Relaxed structures from a DFT study of Ga on Mo's site at the 1/2⟨111⟩ edge dislocation in Mo (Im-3m)

They can include metastable forms and reference structures, such as a clean host or a free molecule. Learned potentials proposed many of the starting structures, and made any amorphous part.

The defect in the dipole's cell (GaMo608), relaxed in PBEsol with the first 430 atoms held:
609
Lattice="39.4671 0 0 0.48 30.9928 -2.5555 0 0 7.6665" pbc="T T T"
Mo 0.737 15.525 -1.279
Mo 19.166 15.548 -1.276
Mo 3.352 15.666 -1.283
Mo 16.553 15.688 -1.271
Mo 5.978 15.79 -1.285
Mo 13.926 15.808 -1.269
Mo 8.623 15.868 -1.281
Mo 11.278 15.875 -1.274
Mo 19.305 20.083 -1.265
Mo 3.249 20.169 -1.292
Mo 16.651 20.191 -1.264
Mo 5.921 20.255 -1.288
Mo 8.605 20.305 -1.281
Mo 11.294 20.31 -1.274
Mo 13.979 20.27 -1.267
Mo 3.116 24.606 -1.279
Mo 16.776 24.633 -1.279
Mo 5.853 24.684 -1.278
Mo 8.585 24.732 -1.278
Mo 11.314 24.739 -1.277
Mo 14.043 24.704 -1.277
Mo 19.711 28.874 -1.284
Mo 2.982 28.958 -1.275
Mo 16.897 29.002 -1.282
Mo 5.782 29.067 -1.276
Mo 8.563 29.141 -1.276
Mo 14.105 29.103 -1.283
Mo 11.332 29.156 -1.281
Mo 7.921 9.15 -0.061
Mo 0.536 0.027 -0.001
Mo 17.433 0.123 -0.001
Mo 3.369 0.162 -0.002
Mo 6.193 0.287 -0.003
Mo 14.602 0.259 -0.001
Mo 8.998 0.365 -0.001
Mo 11.792 0.355 -0.001
Mo 26 4.092 0.002
Mo 28.751 4.053 -0.001
Mo 31.499 4.063 -0.003
Mo 34.255 4.121 -0.004
Mo 23.237 4.174 0.003
Mo 37.024 4.211 -0.005
Mo 0.342 4.321 -0.009
Mo 20.457 4.281 0.006
Mo 3.151 4.448 -0.015
Mo 17.654 4.41 0.012
Mo 6.005 4.602 -0.018
Mo 14.806 4.567 0.015
Mo 11.882 4.737 0
Mo 8.942 4.756 -0.001
Mo 26.061 8.509 -0.007
Mo 28.769 8.474 -0.003
Mo 31.477 8.481 0.001
Mo 34.185 8.527 0.005
Mo 23.36 8.578 -0.009
Mo 36.887 8.604 0.007
Mo 20.668 8.673 -0.008
Mo 39.581 8.703 0.005
Mo 2.783 8.817 0
Mo 17.996 8.785 -0.003
Mo 15.368 8.926 0.015
Mo 5.402 8.957 -0.021
Mo 10.372 9.237 0.008
Mo 28.786 12.909 -0.006
Mo 31.459 12.915 0.003
Mo 26.12 12.958 -0.013
Mo 34.122 12.977 0.009
Mo 23.472 13.054 -0.015
Mo 36.768 13.08 0.011
Mo 20.845 13.179 -0.012
Mo 39.395 13.207 0.009
Mo 2.541 13.349 0.006
Mo 18.233 13.32 -0.008
Mo 5.145 13.5 0.004
Mo 15.631 13.474 -0.004
Mo 7.76 13.626 0.002
Mo 13.021 13.609 -0.001
Mo 10.391 13.67 0
Mo 20.969 17.727 0.007
Mo 39.271 17.75 -0.011
Mo 2.426 17.883 -0.013
Mo 18.353 17.864 0.012
Mo 5.066 17.995 -0.012
Mo 15.719 17.981 0.014
Mo 7.724 18.072 -0.007
Mo 10.396 18.096 0.002
Mo 13.065 18.064 0.01
Mo 2.286 22.367 -0.008
Mo 15.813 22.448 0.007
Mo 18.508 22.36 0.006
Mo 4.986 22.452 -0.007
Mo 7.693 22.509 -0.004
Mo 10.401 22.529 0.001
Mo 13.109 22.507 0.004
Mo 2.124 26.756 0.004
Mo 18.688 26.756 -0.007
Mo 4.898 26.854 0.002
Mo 7.657 26.924 0.001
Mo 10.407 26.95 0
Mo 13.156 26.926 -0.003
Mo 15.914 26.857 -0.004
Mo 21.696 30.924 -0.001
Mo 12.836 9.119 0.058
Mo 4.847 6.682 1.25
Mo 7.726 6.818 1.226
Mo 22.242 2.038 1.281
Mo 36.157 2.006 1.274
Mo 38.969 2.127 1.272
Mo 19.421 2.17 1.283
Mo 2.33 2.26 1.269
Mo 16.58 2.319 1.285
Mo 5.179 2.408 1.269
Mo 8.033 2.543 1.271
Mo 13.721 2.477 1.281
Mo 10.875 2.571 1.279
Mo 25.12 6.316 1.276
Mo 27.85 6.268 1.276
Mo 30.578 6.262 1.276
Mo 33.309 6.298 1.277
Mo 22.385 6.396 1.278
Mo 36.044 6.367 1.277
Mo 19.643 6.496 1.283
Mo 38.785 6.46 1.275
Mo 2.066 6.567 1.267
Mo 16.886 6.612 1.296
Mo 14.068 6.742 1.31
Mo 11.056 6.852 1.3
Mo 27.882 10.699 1.27
Mo 30.571 10.69 1.277
Mo 33.258 10.725 1.284
Mo 22.534 10.842 1.262
Mo 25.2 10.752 1.264
Mo 35.934 10.801 1.29
Mo 38.594 10.906 1.29
Mo 1.764 11.03 1.288
Mo 19.887 10.957 1.265
Mo 17.268 11.093 1.27
Mo 4.369 11.178 1.281
Mo 14.681 11.264 1.281
Mo 6.945 11.353 1.271
Mo 12.107 11.42 1.286
Mo 9.524 11.462 1.274
Mo 22.646 15.356 1.27
Mo 38.463 15.43 1.279
Mo 20.036 15.499 1.276
Mo 1.608 15.573 1.275
Mo 17.425 15.642 1.284
Mo 4.225 15.71 1.271
Mo 6.857 15.822 1.271
Mo 14.804 15.772 1.287
Mo 9.509 15.879 1.276
Mo 12.163 15.86 1.284
Mo 20.184 20.042 1.288
Mo 1.477 20.097 1.264
Mo 4.138 20.201 1.263
Mo 14.872 20.248 1.29
Mo 17.538 20.157 1.291
Mo 6.814 20.276 1.27
Mo 9.502 20.311 1.276
Mo 12.19 20.302 1.284
Mo 4.029 24.635 1.277
Mo 17.689 24.604 1.276
Mo 6.765 24.704 1.276
Mo 9.495 24.739 1.278
Mo 12.223 24.732 1.278
Mo 14.953 24.684 1.278
Mo 1.106 28.876 1.282
Mo 3.917 28.997 1.28
Mo 17.833 28.961 1.272
Mo 6.712 29.097 1.28
Mo 12.255 29.145 1.275
Mo 15.033 29.074 1.272
Mo 9.486 29.154 1.278
Mo 37.95 4.246 2.55
Mo 1.275 4.361 2.545
Mo 4.096 4.495 2.539
Mo 6.971 4.659 2.537
Mo 26.964 8.493 2.55
Mo 21.564 8.639 2.547
Mo 24.26 8.552 2.547
Mo 6.254 9.014 2.521
Mo 8.748 9.203 2.507
Mo 27.007 12.936 2.544
Mo 24.353 13.019 2.54
Mo 21.718 13.135 2.542
Mo 19.102 13.271 2.546
Mo 0.676 17.796 2.544
Mo 3.303 17.923 2.542
Mo 5.95 18.025 2.544
Mo 3.185 22.398 2.547
Mo 5.887 22.475 2.549
Mo 19.617 26.718 2.547
Mo 1.48 0.072 2.554
Mo 18.378 0.075 2.554
Mo 4.312 0.206 2.554
Mo 15.544 0.216 2.554
Mo 7.13 0.321 2.553
Mo 12.727 0.331 2.556
Mo 9.93 0.373 2.554
Mo 24.16 4.143 2.558
Mo 26.917 4.074 2.557
Mo 29.666 4.051 2.554
Mo 32.417 4.078 2.552
Mo 35.176 4.148 2.552
Mo 21.386 4.243 2.561
Mo 18.592 4.365 2.566
Mo 15.761 4.51 2.57
Mo 12.871 4.684 2.567
Mo 9.923 4.78 2.555
Mo 29.671 8.472 2.554
Mo 32.38 8.492 2.558
Mo 35.087 8.55 2.561
Mo 37.787 8.635 2.562
Mo 1.008 8.739 2.56
Mo 18.882 8.746 2.551
Mo 3.665 8.86 2.552
Mo 16.235 8.876 2.562
Mo 13.665 9.045 2.599
Mo 11.18 9.222 2.593
Mo 29.677 12.905 2.552
Mo 32.348 12.93 2.561
Mo 35.006 13.008 2.566
Mo 37.646 13.12 2.566
Mo 0.801 13.253 2.564
Mo 3.409 13.399 2.561
Mo 16.498 13.422 2.551
Mo 6.015 13.547 2.559
Mo 13.892 13.569 2.553
Mo 8.635 13.652 2.557
Mo 11.269 13.661 2.556
Mo 19.227 17.82 2.566
Mo 16.6 17.945 2.569
Mo 13.952 18.041 2.567
Mo 8.614 18.086 2.55
Mo 11.287 18.092 2.56
Mo 19.405 22.326 2.561
Mo 16.712 22.421 2.562
Mo 8.596 22.52 2.553
Mo 11.304 22.526 2.557
Mo 14.012 22.491 2.56
Mo 3.05 26.791 2.558
Mo 16.837 26.826 2.55
Mo 5.819 26.882 2.557
Mo 8.574 26.938 2.556
Mo 11.323 26.948 2.554
Mo 14.074 26.907 2.552
Mo 39.539 30.976 2.555
Mo 23.177 1.997 3.836
Mo 37.092 2.045 3.829
Mo 20.364 2.124 3.837
Mo 0.443 2.17 3.827
Mo 3.277 2.308 3.824
Mo 17.53 2.267 3.84
Mo 14.674 2.425 3.839
Mo 6.132 2.458 3.825
Mo 8.98 2.568 3.826
Mo 11.822 2.555 3.837
Mo 26.031 6.296 3.831
Mo 28.759 6.262 3.831
Mo 31.488 6.269 3.831
Mo 34.22 6.318 3.832
Mo 23.297 6.366 3.832
Mo 36.957 6.397 3.832
Mo 0.233 6.494 3.828
Mo 20.558 6.461 3.835
Mo 2.987 6.605 3.816
Mo 17.809 6.572 3.845
Mo 5.788 6.724 3.801
Mo 8.73 6.847 3.791
Mo 26.093 10.73 3.821
Mo 28.778 10.691 3.827
Mo 31.467 10.697 3.834
Mo 34.152 10.747 3.842
Mo 23.421 10.809 3.817
Mo 36.823 10.834 3.845
Mo 20.767 10.916 3.819
Mo 39.476 10.945 3.845
Mo 18.138 11.045 3.824
Mo 2.636 11.076 3.842
Mo 5.231 11.236 3.833
Mo 15.54 11.203 3.832
Mo 7.805 11.399 3.826
Mo 12.967 11.376 3.841
Mo 10.387 11.468 3.835
Mo 23.518 15.311 3.824
Mo 36.719 15.337 3.837
Mo 20.905 15.451 3.829
Mo 39.334 15.478 3.833
Mo 2.48 15.62 3.828
Mo 18.296 15.595 3.837
Mo 15.679 15.732 3.841
Mo 5.101 15.752 3.825
Mo 7.739 15.848 3.828
Mo 13.045 15.837 3.841
Mo 10.394 15.881 3.835
Mo 2.362 20.134 3.819
Mo 18.423 20.121 3.846
Mo 5.028 20.23 3.821
Mo 15.762 20.221 3.846
Mo 7.709 20.293 3.827
Mo 10.398 20.313 3.834
Mo 13.085 20.288 3.841
Mo 2.202 24.575 3.833
Mo 18.602 24.572 3.83
Mo 4.942 24.661 3.832
Mo 7.675 24.72 3.832
Mo 10.405 24.741 3.833
Mo 13.133 24.72 3.833
Mo 15.864 24.66 3.832
Mo 2.045 28.918 3.836
Mo 18.771 28.919 3.827
Mo 4.851 29.034 3.835
Mo 15.964 29.04 3.828
Mo 7.638 29.122 3.835
Mo 13.179 29.128 3.829
Mo 10.409 29.159 3.832
Mo 15.018 6.695 3.86
Mo 12.106 6.833 3.881
Mo 19.324 0.027 5.11
Mo 2.425 0.117 5.11
Mo 5.254 0.248 5.109
Mo 16.488 0.17 5.109
Mo 8.065 0.348 5.109
Mo 13.663 0.298 5.111
Mo 10.86 0.369 5.109
Mo 25.081 4.116 5.113
Mo 27.834 4.061 5.111
Mo 30.582 4.054 5.108
Mo 33.335 4.097 5.107
Mo 22.313 4.207 5.115
Mo 36.099 4.179 5.106
Mo 19.526 4.322 5.119
Mo 38.878 4.283 5.103
Mo 2.211 4.403 5.099
Mo 5.047 4.546 5.093
Mo 16.71 4.458 5.126
Mo 13.843 4.626 5.127
Mo 7.948 4.712 5.099
Mo 10.895 4.772 5.108
Mo 25.16 8.528 5.103
Mo 27.866 8.482 5.106
Mo 30.574 8.474 5.11
Mo 33.283 8.508 5.114
Mo 22.462 8.607 5.102
Mo 35.988 8.576 5.117
Mo 19.774 8.708 5.104
Mo 38.685 8.668 5.117
Mo 1.898 8.776 5.114
Mo 17.114 8.829 5.112
Mo 4.54 8.907 5.101
Mo 14.512 8.981 5.139
Mo 7.095 9.082 5.061
Mo 9.574 9.234 5.087
Mo 27.895 12.919 5.101
Mo 30.568 12.907 5.111
Mo 25.235 12.986 5.096
Mo 33.236 12.951 5.118
Mo 35.888 13.042 5.121
Mo 22.594 13.093 5.096
Mo 19.972 13.224 5.099
Mo 38.521 13.163 5.121
Mo 1.672 13.3 5.119
Mo 4.277 13.45 5.115
Mo 17.365 13.37 5.104
Mo 14.762 13.523 5.107
Mo 6.886 13.59 5.114
Mo 12.146 13.64 5.111
Mo 9.513 13.667 5.112
Mo 1.55 17.84 5.099
Mo 20.099 17.774 5.12
Mo 17.478 17.906 5.124
Mo 4.184 17.96 5.098
Mo 14.837 18.013 5.123
Mo 6.836 18.051 5.101
Mo 9.504 18.094 5.109
Mo 12.177 18.081 5.118
Mo 4.085 22.426 5.103
Mo 17.611 22.392 5.118
Mo 6.79 22.494 5.105
Mo 9.499 22.527 5.11
Mo 12.207 22.519 5.113
Mo 14.913 22.471 5.117
Mo 3.974 26.824 5.113
Mo 17.761 26.792 5.105
Mo 6.739 26.905 5.112
Mo 9.491 26.947 5.111
Mo 12.239 26.94 5.108
Mo 14.993 26.884 5.107
Mo 20.75 30.972 5.11
Mo 12.011 9.179 5.168
Mo 6.746 6.771 6.35
Mo 21.304 2.08 6.392
Mo 38.03 2.085 6.383
Mo 1.385 2.214 6.382
Mo 18.477 2.218 6.394
Mo 4.227 2.357 6.38
Mo 15.628 2.372 6.396
Mo 7.084 2.505 6.384
Mo 12.77 2.521 6.391
Mo 9.927 2.575 6.386
Mo 24.209 6.34 6.387
Mo 26.94 6.28 6.386
Mo 29.668 6.26 6.387
Mo 32.398 6.281 6.387
Mo 35.132 6.341 6.387
Mo 21.472 6.427 6.389
Mo 37.871 6.428 6.387
Mo 1.149 6.53 6.381
Mo 18.727 6.533 6.397
Mo 3.913 6.644 6.367
Mo 15.956 6.653 6.412
Mo 13.098 6.794 6.433
Mo 9.837 6.851 6.375
Mo 26.987 10.712 6.378
Mo 29.674 10.688 6.385
Mo 32.363 10.709 6.392
Mo 24.31 10.779 6.374
Mo 35.044 10.772 6.399
Mo 21.649 10.878 6.373
Mo 37.71 10.868 6.401
Mo 0.888 10.987 6.401
Mo 19.011 11 6.377
Mo 3.505 11.125 6.396
Mo 16.403 11.146 6.383
Mo 6.089 11.297 6.385
Mo 13.826 11.325 6.396
Mo 8.665 11.438 6.381
Mo 11.248 11.452 6.396
Mo 21.775 15.403 6.383
Mo 37.592 15.383 6.391
Mo 29.693 19.543 -1.283
Mo 27.111 19.631 -1.289
Mo 32.264 19.61 -1.272
Mo 24.533 19.796 -1.276
Mo 34.846 19.759 -1.277
Mo 37.441 19.923 -1.288
Mo 21.934 19.952 -1.269
Mo 0.598 20.057 -1.292
Mo 27.936 24.167 -1.331
Mo 25.042 24.303 -1.299
Mo 22.262 24.427 -1.293
Mo 37.09 24.395 -1.266
Mo 19.514 24.537 -1.282
Mo 39.84 24.509 -1.275
Mo 28.245 28.446 -1.285
Mo 31.096 28.429 -1.272
Mo 33.93 28.528 -1.279
Mo 25.396 28.58 -1.285
Mo 22.543 28.733 -1.286
Mo 36.797 28.695 -1.272
Mo 39.63 28.832 -1.274
Mo 31.348 24.133 -1.238
Mo 34.286 24.268 -1.244
Mo 28.803 17.347 -0.001
Mo 26.183 17.435 0.003
Mo 31.437 17.354 -0.001
Mo 34.056 17.454 -0.006
Mo 23.575 17.577 0.003
Mo 36.664 17.601 -0.007
Mo 28.895 21.78 -0.037
Mo 31.338 21.791 0.045
Mo 26.405 21.953 -0.034
Mo 33.833 21.977 0.028
Mo 23.834 22.121 -0.005
Mo 36.416 22.138 0
Mo 21.188 22.251 0.003
Mo 39.068 22.263 -0.007
Mo 30.144 26.211 -0.003
Mo 27.185 26.315 -0.013
Mo 33.101 26.329 0.01
Mo 24.305 26.493 -0.015
Mo 35.976 26.505 0.01
Mo 21.48 26.635 -0.012
Mo 38.799 26.641 0.008
Mo 30.144 30.619 -0.003
Mo 27.344 30.675 0
Mo 32.944 30.681 -0.004
Mo 24.529 30.785 0
Mo 35.76 30.794 -0.003
Mo 38.595 30.931 -0.001
Mo 28.959 24.135 1.236
Mo 25.993 24.255 1.239
Mo 30.587 1.847 1.274
Mo 25.039 1.928 1.28
Mo 27.82 1.855 1.279
Mo 33.36 1.901 1.274
Mo 27.91 15.142 1.272
Mo 30.563 15.126 1.277
Mo 25.27 15.229 1.267
Mo 33.212 15.181 1.284
Mo 35.846 15.291 1.283
Mo 30.546 19.548 1.284
Mo 27.975 19.595 1.271
Mo 33.128 19.65 1.286
Mo 25.394 19.736 1.273
Mo 35.708 19.818 1.272
Mo 22.803 19.903 1.284
Mo 38.312 19.97 1.265
Mo 32.348 24.178 1.327
Mo 35.23 24.315 1.295
Mo 23.181 24.385 1.261
Mo 38.007 24.436 1.288
Mo 1.29 24.542 1.278
Mo 20.43 24.503 1.271
Mo 29.19 28.425 1.267
Mo 26.358 28.518 1.274
Mo 32.043 28.456 1.279
Mo 34.891 28.591 1.281
Mo 23.49 28.684 1.269
Mo 37.743 28.742 1.283
Mo 20.653 28.829 1.271
Mo 34.926 17.5 2.549
Mo 37.533 17.65 2.548
Mo 27.234 21.887 2.505
Mo 24.7 22.068 2.542
Mo 0.494 22.3 2.547
Mo 31.152 26.282 2.514
Mo 25.254 26.44 2.535
Mo 22.419 26.589 2.543
Mo 29.682 17.339 2.556
Mo 27.055 17.397 2.556
Mo 32.311 17.378 2.553
Mo 24.442 17.524 2.559
Mo 21.839 17.679 2.562
Mo 29.707 21.831 2.568
Mo 32.178 21.832 2.601
Mo 34.687 22.033 2.571
Mo 22.075 22.213 2.558
Mo 37.295 22.184 2.553
Mo 28.188 26.253 2.562
Mo 34.071 26.395 2.568
Mo 36.922 26.553 2.567
Mo 39.732 26.682 2.561
Mo 28.282 30.645 2.554
Mo 31.075 30.63 2.553
Mo 25.469 30.742 2.555
Mo 33.878 30.71 2.554
Mo 36.705 30.84 2.553
Mo 22.64 30.877 2.556
Mo 28.744 1.845 3.834
Mo 25.971 1.895 3.835
Mo 31.51 1.859 3.829
Mo 34.292 1.935 3.829
Mo 28.795 15.128 3.827
Mo 31.447 15.135 3.836
Mo 26.147 15.194 3.824
Mo 34.093 15.213 3.839
Mo 28.831 19.569 3.822
Mo 31.409 19.578 3.845
Mo 26.248 19.672 3.826
Mo 33.991 19.692 3.837
Mo 23.67 19.851 3.836
Mo 36.573 19.871 3.826
Mo 21.061 19.998 3.843
Mo 39.187 20.015 3.82
Mo 26.922 24.202 3.789
Ga 30.168 24.168 3.828
Mo 24.121 24.347 3.809
Mo 21.343 24.464 3.825
Mo 38.927 24.473 3.837
Mo 30.143 28.427 3.832
Mo 27.296 28.483 3.821
Mo 32.991 28.493 3.841
Mo 24.443 28.631 3.825
Mo 35.844 28.642 3.838
Mo 21.595 28.782 3.825
Mo 38.688 28.788 3.838
Mo 33.36 24.215 3.87
Mo 36.152 24.358 3.852
Mo 30.559 17.342 5.108
Mo 27.929 17.366 5.111
Mo 33.185 17.412 5.107
Mo 25.313 17.479 5.114
Mo 35.797 17.547 5.105
Mo 22.707 17.626 5.116
Mo 38.402 17.701 5.102
Mo 28.057 21.813 5.069
Mo 30.524 21.835 5.111
Mo 25.557 22.014 5.089
Mo 35.548 22.085 5.12
Mo 22.958 22.169 5.11
Mo 38.181 22.226 5.104
Mo 1.39 22.334 5.103
Mo 20.298 22.289 5.116
Mo 29.139 26.271 5.144
Mo 32.1 26.262 5.102
Mo 26.213 26.382 5.094
Mo 23.358 26.543 5.096
Mo 35.029 26.453 5.128
Mo 37.86 26.598 5.119
Mo 1.196 26.72 5.116
Mo 20.546 26.677 5.101
Mo 29.213 30.627 5.109
Mo 32.006 30.65 5.109
Mo 26.412 30.701 5.11
Mo 23.584 30.832 5.111
Mo 34.821 30.751 5.109
Mo 37.649 30.884 5.109
Mo 33.005 21.907 5.158
Mo 29.665 1.841 6.387
Mo 26.895 1.873 6.391
Mo 32.436 1.878 6.384
Mo 24.111 1.96 6.39
Mo 35.222 1.967 6.386
Mo 29.679 15.124 6.386
Mo 27.028 15.165 6.379
Mo 32.331 15.153 6.392
Mo 34.97 15.25 6.396
Mo 24.394 15.267 6.379
